Relaxed structures from a DFT study of these cases:
- a single Ta adatom on bare cubic TaN(100), distorted
- a 2-atom Ta cluster on bare cubic TaN(100), distorted
- a 3-atom Ta cluster on bare cubic TaN(100), distorted
- a 4-atom Ta cluster on bare cubic TaN(100), distorted
- a 5-atom Ta cluster on bare cubic TaN(100), distorted
- a 6-atom Ta cluster on bare cubic TaN(100), distorted

They can include metastable forms and reference structures, such as a clean host or a free molecule. Learned potentials proposed many of the starting structures, and made any amorphous part.

A slab (N48Ta49), relaxed in PBEsol with the first 32 atoms held:
97
Lattice="12.4087 0 0 0 12.4087 0 0 0 23.4" pbc="T T F"
N 0 0 2
N 3.102 0 2
N 6.204 0 2
N 9.307 0 2
Ta 1.551 1.551 2
Ta 4.653 1.551 2
Ta 7.755 1.551 2
Ta 10.858 1.551 2
N 0 3.102 2
N 3.102 3.102 2
N 6.204 3.102 2
N 9.307 3.102 2
Ta 1.551 4.653 2
Ta 4.653 4.653 2
Ta 7.755 4.653 2
Ta 10.858 4.653 2
N 0 6.204 2
N 3.102 6.204 2
N 6.204 6.204 2
N 9.307 6.204 2
Ta 1.551 7.755 2
Ta 4.653 7.755 2
Ta 7.755 7.755 2
Ta 10.858 7.755 2
N 0 9.306 2
N 3.102 9.306 2
N 6.204 9.306 2
N 9.307 9.306 2
Ta 1.551 10.858 2
Ta 4.653 10.858 2
Ta 7.755 10.858 2
Ta 10.858 10.858 2
N 4.622 1.381 4.125
N 10.841 1.385 4.113
N 1.552 1.715 4.106
N 7.747 1.706 4.119
Ta 6.037 3.102 4.115
N 1.552 4.489 4.106
N 7.747 4.499 4.119
N 4.622 4.823 4.125
N 10.842 4.819 4.113
N 4.638 7.596 4.113
N 10.851 7.586 4.109
N 1.545 7.925 4.113
N 7.762 7.924 4.112
N 1.544 10.687 4.113
N 7.762 10.688 4.112
N 4.639 11.017 4.113
N 10.851 11.026 4.109
Ta 0.12 -0.001 4.19
Ta 6.324 0.015 4.2
Ta 3.252 3.102 4.162
Ta 9.43 3.102 4.176
Ta 12.269 3.102 4.177
Ta 0.121 6.205 4.19
Ta 2.956 6.207 4.157
Ta 6.323 6.189 4.2
Ta 9.155 6.207 4.165
Ta 3.231 9.307 4.152
Ta 6.08 9.306 4.197
Ta 9.462 9.306 4.151
Ta 12.273 9.306 4.184
Ta 2.956 12.405 4.157
Ta 9.155 12.406 4.166
Ta 1.487 1.497 6.197
Ta 10.923 1.544 6.206
N 6.333 3.102 6.168
Ta 1.487 4.706 6.197
Ta 10.923 4.66 6.206
Ta 1.493 7.722 6.202
Ta 10.896 7.749 6.203
Ta 4.701 7.817 6.204
Ta 7.725 7.763 6.201
Ta 4.701 10.795 6.204
Ta 7.725 10.849 6.201
Ta 1.493 10.891 6.203
Ta 10.897 10.864 6.203
Ta 7.797 1.437 6.286
Ta 4.676 1.613 6.345
Ta 4.676 4.591 6.345
Ta 7.798 4.768 6.286
N 3.102 0.005 6.434
N 3.013 3.102 6.386
N 9.353 3.102 6.415
N 3.102 6.199 6.434
N 3.077 9.306 6.441
N 0.006 3.102 6.538
N 9.326 6.239 6.503
N 6.176 6.255 6.491
N 9.334 9.306 6.46
N 6.176 12.357 6.49
N 9.326 12.374 6.503
N 12.395 6.219 6.62
N 0.003 9.306 6.553
N 6.234 9.306 6.586
N 12.395 12.394 6.62
Ta 6.172 3.102 8.114

A slab (N48Ta49), relaxed in PBEsol with the first 32 atoms held:
97
Lattice="12.4087 0 0 0 12.4087 0 0 0 23.4" pbc="T T F"
N 0 0 2
N 3.102 0 2
N 6.204 0 2
N 9.307 0 2
Ta 1.551 1.551 2
Ta 4.653 1.551 2
Ta 7.755 1.551 2
Ta 10.858 1.551 2
N 0 3.102 2
N 3.102 3.102 2
N 6.204 3.102 2
N 9.307 3.102 2
Ta 1.551 4.653 2
Ta 4.653 4.653 2
Ta 7.755 4.653 2
Ta 10.858 4.653 2
N 0 6.204 2
N 3.102 6.204 2
N 6.204 6.204 2
N 9.307 6.204 2
Ta 1.551 7.755 2
Ta 4.653 7.755 2
Ta 7.755 7.755 2
Ta 10.858 7.755 2
N 0 9.306 2
N 3.102 9.306 2
N 6.204 9.306 2
N 9.307 9.306 2
Ta 1.551 10.858 2
Ta 4.653 10.858 2
Ta 7.755 10.858 2
Ta 10.858 10.858 2
Ta 0.153 0 4.127
Ta 6.381 0 4.136
N 4.669 1.379 4.098
N 10.861 1.394 4.134
N 1.58 1.717 4.119
N 7.747 1.729 4.109
N 1.558 4.486 4.117
N 7.745 4.477 4.11
N 4.683 4.841 4.112
N 10.872 4.819 4.122
Ta 0.149 6.204 4.128
N 4.683 7.567 4.111
N 10.873 7.59 4.122
N 1.558 7.922 4.117
N 7.744 7.931 4.11
N 1.58 10.691 4.119
N 7.747 10.679 4.11
N 4.669 11.029 4.098
N 10.861 11.014 4.134
Ta 2.959 0 4.212
Ta 9.195 0 4.196
Ta 3.241 3.101 4.195
Ta 6.046 3.112 4.155
Ta 9.43 3.101 4.208
Ta 12.283 3.081 4.153
Ta 2.992 6.204 4.204
Ta 6.383 6.204 4.15
Ta 9.176 6.204 4.176
Ta 3.24 9.307 4.195
Ta 6.046 9.296 4.155
Ta 9.43 9.308 4.208
Ta 12.283 9.328 4.153
N 12.283 0 6.186
Ta 4.639 1.606 6.188
Ta 7.799 1.572 6.198
Ta 7.814 4.62 6.198
Ta 10.779 4.601 6.206
Ta 1.624 4.723 6.204
Ta 4.596 4.658 6.197
Ta 1.624 7.686 6.204
Ta 4.596 7.75 6.197
Ta 7.813 7.788 6.198
Ta 10.779 7.807 6.206
Ta 4.639 10.803 6.187
Ta 7.799 10.837 6.198
Ta 10.753 1.669 6.29
Ta 10.753 10.74 6.29
N 6.238 0 6.399
Ta 1.587 1.478 6.351
N 0.013 3.163 6.373
N 6.233 6.204 6.404
N 12.402 6.204 6.388
N 0.013 9.246 6.373
Ta 1.587 10.931 6.351
N 3.246 0 6.487
N 9.288 0 6.487
N 3.077 3.088 6.534
N 6.185 3.125 6.465
N 9.306 6.204 6.533
N 3.077 9.32 6.534
N 6.185 9.283 6.465
N 3.151 6.204 6.637
N 9.262 3.123 6.687
N 9.262 9.286 6.687
Ta 0.106 0 8.112

A slab (N48Ta49), relaxed in PBEsol with the first 32 atoms held:
97
Lattice="12.4087 0 0 0 12.4087 0 0 0 23.4" pbc="T T F"
N 0 0 2
N 3.102 0 2
N 6.204 0 2
N 9.307 0 2
Ta 1.551 1.551 2
Ta 4.653 1.551 2
Ta 7.755 1.551 2
Ta 10.858 1.551 2
N 0 3.102 2
N 3.102 3.102 2
N 6.204 3.102 2
N 9.307 3.102 2
Ta 1.551 4.653 2
Ta 4.653 4.653 2
Ta 7.755 4.653 2
Ta 10.858 4.653 2
N 0 6.204 2
N 3.102 6.204 2
N 6.204 6.204 2
N 9.307 6.204 2
Ta 1.551 7.755 2
Ta 4.653 7.755 2
Ta 7.755 7.755 2
Ta 10.858 7.755 2
N 0 9.306 2
N 3.102 9.306 2
N 6.204 9.306 2
N 9.307 9.306 2
Ta 1.551 10.858 2
Ta 4.653 10.858 2
Ta 7.755 10.858 2
Ta 10.858 10.858 2
Ta 2.964 0 4.139
Ta 9.147 0 4.149
N 4.655 1.376 4.115
N 10.846 1.381 4.119
N 1.57 1.717 4.116
N 7.762 1.727 4.113
Ta 3.258 3.099 4.144
N 1.588 4.475 4.123
N 7.774 4.483 4.114
N 4.647 4.824 4.107
N 10.867 4.811 4.113
Ta 0.174 6.204 4.119
N 4.647 7.584 4.107
N 10.866 7.598 4.113
N 1.587 7.934 4.123
N 7.774 7.925 4.114
Ta 3.259 9.309 4.144
N 1.57 10.692 4.116
N 7.762 10.682 4.113
N 4.655 11.032 4.115
N 10.847 11.028 4.118
Ta 0.116 0 4.204
Ta 6.334 0 4.195
Ta 6.083 3.103 4.195
Ta 9.464 3.099 4.158
Ta 12.292 3.118 4.206
Ta 2.94 6.204 4.152
Ta 6.34 6.204 4.183
Ta 9.182 6.204 4.174
Ta 6.083 9.306 4.195
Ta 9.464 9.31 4.158
Ta 12.292 9.291 4.206
Ta 1.478 1.475 6.206
Ta 7.705 1.548 6.205
Ta 10.899 1.522 6.206
Ta 4.731 1.58 6.202
Ta 4.731 4.601 6.193
Ta 7.672 4.661 6.205
N 12.254 6.205 6.171
Ta 7.672 7.747 6.205
Ta 4.73 7.808 6.193
Ta 4.731 10.829 6.202
Ta 1.477 10.935 6.206
Ta 7.705 10.861 6.205
Ta 10.899 10.887 6.206
Ta 10.815 4.523 6.277
Ta 10.815 7.885 6.277
N 3.12 0 6.414
N 3.105 3.108 6.399
Ta 1.504 4.723 6.353
N 3.182 6.204 6.357
N 9.259 6.205 6.403
Ta 1.504 7.686 6.352
N 3.105 9.301 6.399
N 9.278 0 6.466
N 0.028 3.048 6.497
N 9.285 3.065 6.483
N 9.285 9.343 6.483
N 0.028 9.361 6.497
N 6.195 0 6.589
N 12.375 0 6.642
N 6.226 3.088 6.632
N 6.186 6.204 6.571
N 6.225 9.321 6.632
Ta 0.033 6.205 8.116

A slab (N48Ta49), relaxed in PBEsol with the first 32 atoms held:
97
Lattice="12.4087 0 0 0 12.4087 0 0 0 23.4" pbc="T T F"
N 0 0 2
N 3.102 0 2
N 6.204 0 2
N 9.307 0 2
Ta 1.551 1.551 2
Ta 4.653 1.551 2
Ta 7.755 1.551 2
Ta 10.858 1.551 2
N 0 3.102 2
N 3.102 3.102 2
N 6.204 3.102 2
N 9.307 3.102 2
Ta 1.551 4.653 2
Ta 4.653 4.653 2
Ta 7.755 4.653 2
Ta 10.858 4.653 2
N 0 6.204 2
N 3.102 6.204 2
N 6.204 6.204 2
N 9.307 6.204 2
Ta 1.551 7.755 2
Ta 4.653 7.755 2
Ta 7.755 7.755 2
Ta 10.858 7.755 2
N 0 9.306 2
N 3.102 9.306 2
N 6.204 9.306 2
N 9.307 9.306 2
Ta 1.551 10.858 2
Ta 4.653 10.858 2
Ta 7.755 10.858 2
Ta 10.858 10.858 2
Ta 2.939 0.02 4.134
N 4.647 1.388 4.12
N 10.843 1.374 4.115
N 1.548 1.726 4.105
N 7.779 1.707 4.114
Ta 3.246 3.102 4.15
Ta 9.452 3.102 4.142
N 1.549 4.478 4.105
N 7.779 4.496 4.114
N 4.647 4.815 4.121
N 10.843 4.83 4.115
Ta 2.939 6.184 4.134
Ta 9.161 6.223 4.138
N 4.627 7.569 4.114
N 1.571 7.911 4.089
N 7.748 7.929 4.099
Ta 9.465 9.306 4.114
N 1.571 10.701 4.089
N 7.748 10.683 4.099
N 4.627 11.043 4.114
Ta 9.161 12.389 4.138
Ta 6.317 0.003 4.199
Ta 6.101 3.102 4.2
Ta 12.291 3.102 4.216
Ta 0.114 6.233 4.197
Ta 6.317 6.201 4.199
N 10.86 7.61 4.151
Ta 3.246 9.306 4.163
Ta 6.066 9.306 4.194
N 10.86 11.003 4.151
Ta 0.114 12.379 4.197
Ta 12.312 9.306 4.296
Ta 1.489 1.578 6.194
Ta 4.732 1.599 6.211
Ta 7.678 1.554 6.202
Ta 10.924 1.634 6.203
Ta 1.489 4.625 6.194
Ta 4.732 4.605 6.211
Ta 7.678 4.65 6.202
Ta 10.924 4.57 6.203
Ta 7.669 7.702 6.177
Ta 4.736 7.776 6.2
N 9.169 9.306 6.239
Ta 4.736 10.836 6.2
Ta 7.669 10.91 6.177
Ta 1.553 7.683 6.266
Ta 1.553 10.929 6.266
N 3.134 0.064 6.383
N 9.29 3.102 6.441
N 3.134 6.14 6.383
N 9.297 6.215 6.363
Ta 10.951 7.835 6.374
N 3.189 9.306 6.382
Ta 10.951 10.779 6.375
N 9.297 12.397 6.363
N 12.371 0.051 6.498
N 3.12 3.102 6.451
N 12.371 6.153 6.498
N 6.176 0.025 6.612
N 6.176 6.178 6.612
N 6.232 9.306 6.58
N 0.022 3.102 6.666
N 6.233 3.102 6.681
N 11.192 9.306 7.795
Ta 0.623 9.306 8.136

A slab (N48Ta49, net moment 0.6 μB), relaxed in r2SCAN+rVV10 with the first 32 atoms held:
97
Lattice="12.4087 0 0 0 12.4087 0 0 0 23.4" pbc="T T F"
N 0 0 2
N 3.102 0 2
N 6.204 0 2
N 9.307 0 2
Ta 1.551 1.551 2
Ta 4.653 1.551 2
Ta 7.755 1.551 2
Ta 10.858 1.551 2
N 0 3.102 2
N 3.102 3.102 2
N 6.204 3.102 2
N 9.307 3.102 2
Ta 1.551 4.653 2
Ta 4.653 4.653 2
Ta 7.755 4.653 2
Ta 10.858 4.653 2
N 0 6.204 2
N 3.102 6.204 2
N 6.204 6.204 2
N 9.307 6.204 2
Ta 1.551 7.755 2
Ta 4.653 7.755 2
Ta 7.755 7.755 2
Ta 10.858 7.755 2
N 0 9.306 2
N 3.102 9.306 2
N 6.204 9.306 2
N 9.307 9.306 2
Ta 1.551 10.858 2
Ta 4.653 10.858 2
Ta 7.755 10.858 2
Ta 10.858 10.858 2
Ta 0.141 0.007 4.136
Ta 6.412 0.007 4.129
N 4.67 1.363 4.12
N 1.581 1.724 4.118
N 7.727 1.749 4.106
Ta 6.009 3.11 4.149
Ta 12.277 3.073 4.132
N 7.721 4.47 4.127
N 10.89 4.827 4.141
N 4.71 4.861 4.107
Ta 0.167 6.212 4.109
N 4.711 7.561 4.126
N 1.552 7.942 4.137
N 7.723 7.952 4.104
Ta 12.277 9.343 4.132
N 1.583 10.701 4.11
N 7.731 10.676 4.127
N 10.848 11.028 4.141
N 4.664 11.06 4.089
Ta 9.178 0.006 4.208
N 10.848 1.393 4.154
Ta 3.248 3.104 4.218
Ta 9.413 3.109 4.246
N 1.549 4.483 4.153
Ta 3.005 6.209 4.233
Ta 6.425 6.211 4.151
Ta 9.173 6.208 4.184
N 10.887 7.595 4.157
Ta 3.253 9.311 4.216
Ta 6.012 9.314 4.15
Ta 9.415 9.31 4.247
Ta 2.946 0.008 4.281
Ta 4.609 1.612 6.207
Ta 7.841 1.587 6.206
Ta 7.847 4.583 6.223
Ta 10.744 4.554 6.233
Ta 1.662 4.748 6.241
Ta 4.557 4.689 6.207
Ta 1.668 7.653 6.232
Ta 4.564 7.705 6.22
Ta 7.855 7.814 6.209
Ta 10.754 7.844 6.24
Ta 4.611 10.781 6.191
Ta 7.844 10.805 6.221
N 12.256 12.406 6.208
Ta 10.725 1.682 6.316
N 0.005 3.155 6.348
N 0.01 9.254 6.344
Ta 10.727 10.718 6.311
N 6.255 -0.001 6.355
Ta 1.589 1.454 6.38
N 6.174 3.123 6.438
N 0.013 6.205 6.359
N 6.239 6.203 6.368
N 6.176 9.282 6.438
Ta 1.591 10.951 6.378
N 9.327 6.201 6.543
N 9.296 12.405 6.527
N 3.061 3.088 6.578
N 3.066 9.316 6.572
N 3.292 12.404 6.574
N 3.155 6.201 6.817
N 9.253 3.116 6.852
N 9.258 9.284 6.853
Ta 0.133 12.404 8.139

A slab (N48Ta49), relaxed in RPBE with the first 32 atoms held:
97
Lattice="12.4087 0 0 0 12.4087 0 0 0 23.4" pbc="T T F"
N 0 0 2
N 3.102 0 2
N 6.204 0 2
N 9.307 0 2
Ta 1.551 1.551 2
Ta 4.653 1.551 2
Ta 7.755 1.551 2
Ta 10.858 1.551 2
N 0 3.102 2
N 3.102 3.102 2
N 6.204 3.102 2
N 9.307 3.102 2
Ta 1.551 4.653 2
Ta 4.653 4.653 2
Ta 7.755 4.653 2
Ta 10.858 4.653 2
N 0 6.204 2
N 3.102 6.204 2
N 6.204 6.204 2
N 9.307 6.204 2
Ta 1.551 7.755 2
Ta 4.653 7.755 2
Ta 7.755 7.755 2
Ta 10.858 7.755 2
N 0 9.306 2
N 3.102 9.306 2
N 6.204 9.306 2
N 9.307 9.306 2
Ta 1.551 10.858 2
Ta 4.653 10.858 2
Ta 7.755 10.858 2
Ta 10.858 10.858 2
N 1.58 1.71 4.147
N 1.58 10.698 4.147
Ta 0.139 0 4.187
Ta 6.366 0 4.179
N 4.649 1.374 4.152
N 10.862 1.406 4.185
N 7.739 1.714 4.156
Ta 6.04 3.101 4.205
Ta 12.297 3.082 4.195
N 1.555 4.499 4.182
N 7.731 4.481 4.159
N 4.697 4.834 4.159
N 10.871 4.806 4.186
Ta 0.135 6.204 4.164
Ta 6.389 6.204 4.202
Ta 9.183 6.204 4.231
N 4.696 7.574 4.159
N 10.871 7.603 4.186
N 1.555 7.909 4.181
N 7.731 7.928 4.159
Ta 6.041 9.307 4.205
Ta 12.297 9.326 4.195
N 7.739 10.694 4.156
N 4.649 11.034 4.152
N 10.863 11.002 4.184
Ta 2.956 0 4.32
Ta 9.205 0 4.255
Ta 3.234 3.104 4.264
Ta 9.402 3.102 4.281
Ta 3.013 6.204 4.265
Ta 3.233 9.304 4.264
Ta 9.402 9.307 4.28
N 12.257 0 6.286
Ta 4.624 1.61 6.291
Ta 7.821 1.611 6.302
Ta 7.836 4.583 6.309
Ta 10.753 4.578 6.32
Ta 1.656 4.744 6.32
Ta 4.575 4.695 6.305
Ta 1.656 7.665 6.32
Ta 4.575 7.713 6.305
Ta 7.836 7.825 6.309
Ta 10.753 7.83 6.32
Ta 4.625 10.799 6.291
Ta 7.821 10.798 6.302
Ta 10.726 1.681 6.41
Ta 10.726 10.728 6.41
N 6.241 0 6.461
Ta 1.573 1.476 6.474
N 0.012 3.159 6.452
N 6.239 6.204 6.477
N 12.402 6.204 6.457
N 0.012 9.25 6.452
Ta 1.574 10.932 6.473
N 9.274 0 6.607
N 6.173 3.127 6.571
N 6.173 9.281 6.571
N 3.259 0 6.659
N 3.073 3.092 6.688
N 9.308 6.204 6.651
N 3.073 9.316 6.688
N 3.144 6.204 6.937
N 9.265 3.123 6.984
N 9.265 9.285 6.984
Ta 0.116 0 8.256

A slab (N48Ta50), relaxed in PBEsol with the first 32 atoms held:
98
Lattice="12.4087 0 0 0 12.4087 0 0 0 23.4" pbc="T T F"
N 0 0 2
N 3.102 0 2
N 6.204 0 2
N 9.307 0 2
Ta 1.551 1.551 2
Ta 4.653 1.551 2
Ta 7.755 1.551 2
Ta 10.858 1.551 2
N 0 3.102 2
N 3.102 3.102 2
N 6.204 3.102 2
N 9.307 3.102 2
Ta 1.551 4.653 2
Ta 4.653 4.653 2
Ta 7.755 4.653 2
Ta 10.858 4.653 2
N 0 6.204 2
N 3.102 6.204 2
N 6.204 6.204 2
N 9.307 6.204 2
Ta 1.551 7.755 2
Ta 4.653 7.755 2
Ta 7.755 7.755 2
Ta 10.858 7.755 2
N 0 9.306 2
N 3.102 9.306 2
N 6.204 9.306 2
N 9.307 9.306 2
Ta 1.551 10.858 2
Ta 4.653 10.858 2
Ta 7.755 10.858 2
Ta 10.858 10.858 2
Ta 0.153 -0.001 4.136
Ta 2.952 0 4.148
N 4.653 1.384 4.13
N 10.851 1.381 4.111
N 1.553 1.711 4.133
N 7.766 1.716 4.119
Ta 3.246 3.093 4.146
N 1.56 4.489 4.104
N 7.766 4.482 4.111
N 4.648 4.822 4.123
N 10.835 4.827 4.117
Ta 2.961 6.203 4.142
Ta 9.139 6.204 4.147
N 4.647 7.585 4.121
N 10.835 7.58 4.118
N 1.559 7.918 4.105
N 7.762 7.926 4.11
Ta 3.244 9.317 4.147
N 1.553 10.697 4.131
N 7.763 10.691 4.119
N 4.653 11.025 4.129
N 10.851 11.025 4.11
Ta 6.332 0 4.186
Ta 9.154 -0.001 4.161
Ta 6.09 3.103 4.198
Ta 9.447 3.102 4.179
Ta 12.282 3.095 4.184
Ta 0.117 6.204 4.18
Ta 6.337 6.204 4.166
Ta 6.087 9.305 4.196
Ta 9.444 9.304 4.181
Ta 12.28 9.311 4.182
N 3.084 0.006 6.249
Ta 7.703 1.581 6.215
Ta 4.718 4.596 6.212
Ta 7.705 4.626 6.206
Ta 10.883 4.625 6.209
Ta 1.496 4.712 6.191
Ta 1.496 7.7 6.191
Ta 4.716 7.811 6.211
Ta 7.71 7.782 6.205
Ta 10.883 7.786 6.209
Ta 7.708 10.827 6.214
N 0.002 12.402 6.249
Ta 4.762 1.663 6.269
Ta 10.848 1.671 6.258
Ta 4.76 10.746 6.273
Ta 10.84 10.737 6.256
N 9.301 0.001 6.39
Ta 1.505 1.738 6.359
N 3.114 3.179 6.422
N 3.122 6.202 6.408
N 9.278 6.203 6.416
N 3.116 9.219 6.424
Ta 1.526 10.669 6.358
N 9.29 3.122 6.52
N 6.2 6.204 6.521
N 9.288 9.285 6.528
N 6.197 12.407 6.498
N 12.4 3.207 6.556
N 12.359 6.206 6.56
N 12.401 9.212 6.551
N 6.242 3.123 6.702
N 6.24 9.285 6.695
Ta 0.28 0.027 8.212
Ta 2.795 12.37 8.198

A slab (N48Ta50), relaxed in PBEsol with the first 32 atoms held:
98
Lattice="12.4087 0 0 0 12.4087 0 0 0 23.4" pbc="T T F"
N 0 0 2
N 3.102 0 2
N 6.204 0 2
N 9.307 0 2
Ta 1.551 1.551 2
Ta 4.653 1.551 2
Ta 7.755 1.551 2
Ta 10.858 1.551 2
N 0 3.102 2
N 3.102 3.102 2
N 6.204 3.102 2
N 9.307 3.102 2
Ta 1.551 4.653 2
Ta 4.653 4.653 2
Ta 7.755 4.653 2
Ta 10.858 4.653 2
N 0 6.204 2
N 3.102 6.204 2
N 6.204 6.204 2
N 9.307 6.204 2
Ta 1.551 7.755 2
Ta 4.653 7.755 2
Ta 7.755 7.755 2
Ta 10.858 7.755 2
N 0 9.306 2
N 3.102 9.306 2
N 6.204 9.306 2
N 9.307 9.306 2
Ta 1.551 10.858 2
Ta 4.653 10.858 2
Ta 7.755 10.858 2
Ta 10.858 10.858 2
N 4.646 1.382 4.127
N 10.82 1.393 4.119
N 1.578 1.723 4.128
N 7.775 1.734 4.112
Ta 3.257 3.099 4.145
Ta 9.461 3.125 4.143
N 1.555 4.476 4.125
N 7.747 4.481 4.115
N 4.649 4.83 4.125
N 10.866 4.825 4.115
Ta 2.947 6.207 4.144
Ta 9.152 6.181 4.143
N 4.627 7.583 4.128
N 10.838 7.572 4.112
N 1.559 7.924 4.127
N 7.793 7.914 4.119
Ta 3.255 9.319 4.146
N 1.537 10.704 4.129
N 7.76 10.675 4.095
N 4.667 11.011 4.129
N 10.854 11.04 4.095
Ta 2.949 12.396 4.146
Ta 0.133 0.026 4.177
Ta 6.327 0.001 4.177
Ta 9.144 0.005 4.151
Ta 6.081 3.101 4.209
Ta 12.297 3.091 4.205
Ta 0.123 6.205 4.209
Ta 6.316 6.215 4.205
Ta 6.071 9.28 4.177
Ta 9.469 9.301 4.151
Ta 12.286 9.305 4.177
Ta 7.704 1.558 6.2
Ta 10.895 1.58 6.203
Ta 4.719 4.616 6.216
Ta 10.922 4.634 6.203
Ta 1.486 4.69 6.215
Ta 7.691 4.671 6.203
Ta 7.718 7.727 6.202
Ta 10.909 7.749 6.2
N 3.07 9.322 6.24
Ta 10.838 10.84 6.178
Ta 7.775 10.874 6.178
N 3.134 12.393 6.241
Ta 1.421 1.522 6.28
Ta 4.762 1.665 6.265
Ta 1.443 7.641 6.265
Ta 4.783 7.786 6.28
Ta 4.864 10.804 6.338
Ta 1.34 10.91 6.338
N 9.287 0.035 6.446
N 3.1 3.11 6.39
N 9.314 3.121 6.428
N 3.103 6.196 6.389
N 9.299 6.185 6.427
N 9.326 9.271 6.447
N 6.255 0.01 6.487
N 12.268 0.017 6.532
N 6.345 9.289 6.533
N 12.358 9.296 6.487
N 0.011 3.105 6.608
N 6.255 3.131 6.646
N 6.194 6.202 6.606
N 12.358 6.176 6.645
Ta 3.032 9.609 8.197
Ta 3.172 12.106 8.197

A slab (N48Ta50), relaxed in PBEsol with the first 32 atoms held:
98
Lattice="12.4087 0 0 0 12.4087 0 0 0 23.4" pbc="T T F"
N 0 0 2
N 3.102 0 2
N 6.204 0 2
N 9.307 0 2
Ta 1.551 1.551 2
Ta 4.653 1.551 2
Ta 7.755 1.551 2
Ta 10.858 1.551 2
N 0 3.102 2
N 3.102 3.102 2
N 6.204 3.102 2
N 9.307 3.102 2
Ta 1.551 4.653 2
Ta 4.653 4.653 2
Ta 7.755 4.653 2
Ta 10.858 4.653 2
N 0 6.204 2
N 3.102 6.204 2
N 6.204 6.204 2
N 9.307 6.204 2
Ta 1.551 7.755 2
Ta 4.653 7.755 2
Ta 7.755 7.755 2
Ta 10.858 7.755 2
N 0 9.306 2
N 3.102 9.306 2
N 6.204 9.306 2
N 9.307 9.306 2
Ta 1.551 10.858 2
Ta 4.653 10.858 2
Ta 7.755 10.858 2
Ta 10.858 10.858 2
N 4.643 1.382 4.103
N 10.848 1.378 4.109
N 1.563 1.72 4.121
N 7.773 1.726 4.119
Ta 3.253 3.102 4.136
Ta 9.468 3.102 4.148
N 1.562 4.484 4.121
N 7.772 4.477 4.119
N 4.644 4.822 4.103
N 10.85 4.826 4.109
Ta 2.954 6.222 4.144
N 4.651 7.594 4.132
N 10.847 7.585 4.117
N 1.545 7.925 4.128
N 7.766 7.924 4.108
Ta 3.254 9.306 4.146
Ta 6.053 9.306 4.136
N 1.544 10.687 4.128
N 7.764 10.688 4.108
N 4.651 11.018 4.132
N 10.848 11.028 4.117
Ta 2.953 12.391 4.143
Ta 0.119 0 4.206
Ta 9.162 0.001 4.178
Ta 6.082 3.102 4.184
Ta 12.282 3.102 4.177
Ta 0.12 6.204 4.205
Ta 6.333 6.214 4.188
Ta 9.162 6.202 4.178
Ta 9.46 9.307 4.156
Ta 12.279 9.306 4.191
Ta 6.332 12.399 4.188
Ta 1.484 1.501 6.209
Ta 7.733 1.523 6.208
Ta 10.908 1.542 6.2
Ta 4.709 1.612 6.188
Ta 4.709 4.591 6.188
Ta 1.484 4.703 6.209
Ta 7.733 4.68 6.208
Ta 10.907 4.662 6.2
Ta 10.909 7.743 6.211
N 3.128 9.307 6.245
N 6.204 9.306 6.242
Ta 10.909 10.87 6.211
Ta 1.444 7.646 6.269
Ta 7.755 7.629 6.258
Ta 1.443 10.967 6.268
Ta 7.756 10.983 6.257
N 3.088 0.081 6.414
N 3.088 3.101 6.409
N 9.331 3.102 6.428
N 3.088 6.121 6.414
Ta 4.691 7.568 6.355
N 9.307 9.306 6.386
Ta 4.693 11.044 6.355
N 9.324 0.019 6.506
N 0.01 3.102 6.542
N 9.324 6.186 6.507
N 0.012 9.306 6.509
N 6.21 0.107 6.552
N 6.254 3.102 6.559
N 6.21 6.097 6.552
N 12.367 0.021 6.671
N 12.367 6.183 6.669
Ta 3.422 9.3 8.193
Ta 5.938 9.309 8.204

A slab (N48Ta50), relaxed in PBEsol with the first 32 atoms held:
98
Lattice="12.4087 0 0 0 12.4087 0 0 0 23.4" pbc="T T F"
N 0 0 2
N 3.102 0 2
N 6.204 0 2
N 9.307 0 2
Ta 1.551 1.551 2
Ta 4.653 1.551 2
Ta 7.755 1.551 2
Ta 10.858 1.551 2
N 0 3.102 2
N 3.102 3.102 2
N 6.204 3.102 2
N 9.307 3.102 2
Ta 1.551 4.653 2
Ta 4.653 4.653 2
Ta 7.755 4.653 2
Ta 10.858 4.653 2
N 0 6.204 2
N 3.102 6.204 2
N 6.204 6.204 2
N 9.307 6.204 2
Ta 1.551 7.755 2
Ta 4.653 7.755 2
Ta 7.755 7.755 2
Ta 10.858 7.755 2
N 0 9.306 2
N 3.102 9.306 2
N 6.204 9.306 2
N 9.307 9.306 2
Ta 1.551 10.858 2
Ta 4.653 10.858 2
Ta 7.755 10.858 2
Ta 10.858 10.858 2
Ta 2.921 0.019 4.1
N 10.844 1.377 4.105
N 1.545 1.741 4.102
N 7.747 1.704 4.066
Ta 9.435 3.111 4.145
N 1.58 4.491 4.117
N 4.671 4.808 4.138
N 10.835 4.837 4.122
Ta 2.986 6.198 4.146
Ta 6.388 6.171 4.111
Ta 9.155 6.226 4.133
N 4.692 7.572 4.064
N 10.87 7.604 4.119
N 1.539 7.908 4.103
N 7.719 7.943 4.087
N 1.581 10.683 4.104
N 7.721 10.729 4.072
N 4.574 11.02 4.127
N 10.818 11.022 4.114
Ta 9.116 0.003 4.15
N 4.631 1.436 4.152
Ta 3.288 3.113 4.153
Ta 12.292 3.119 4.194
N 7.801 4.494 4.154
Ta 0.136 6.2 4.202
Ta 3.242 9.273 4.155
Ta 9.417 9.316 4.169
Ta 12.291 9.31 4.199
Ta 6.05 9.366 4.198
Ta 0.097 12.4 4.162
Ta 6.247 0.04 4.268
Ta 6.127 3.094 4.372
Ta 4.652 7.874 6.148
Ta 1.435 1.575 6.172
Ta 10.946 1.599 6.189
Ta 10.939 4.606 6.209
Ta 1.453 4.665 6.196
N 6.214 6.382 6.232
Ta 1.482 7.758 6.194
Ta 7.79 7.819 6.151
Ta 10.939 7.813 6.213
Ta 1.443 10.832 6.179
Ta 10.937 10.797 6.208
Ta 7.897 1.576 6.288
N 9.286 6.206 6.346
Ta 7.816 10.825 6.278
Ta 4.712 10.867 6.32
N 2.895 12.396 6.277
Ta 4.584 1.405 6.448
N 3.06 3.07 6.372
N 9.386 3.163 6.415
Ta 4.686 4.538 6.355
Ta 7.639 4.59 6.388
N 3.114 6.198 6.379
N 3.08 9.351 6.425
N 9.435 12.379 6.351
N 6.222 9.289 6.504
N 9.368 9.283 6.528
N 12.379 12.406 6.548
N 12.386 6.221 6.574
N 0.019 3.129 6.683
N 0.027 9.282 6.685
N 6.158 4.431 7.765
N 4.939 12.193 7.825
Ta 6.278 2.579 8.19
Ta 6.772 12.342 8.204
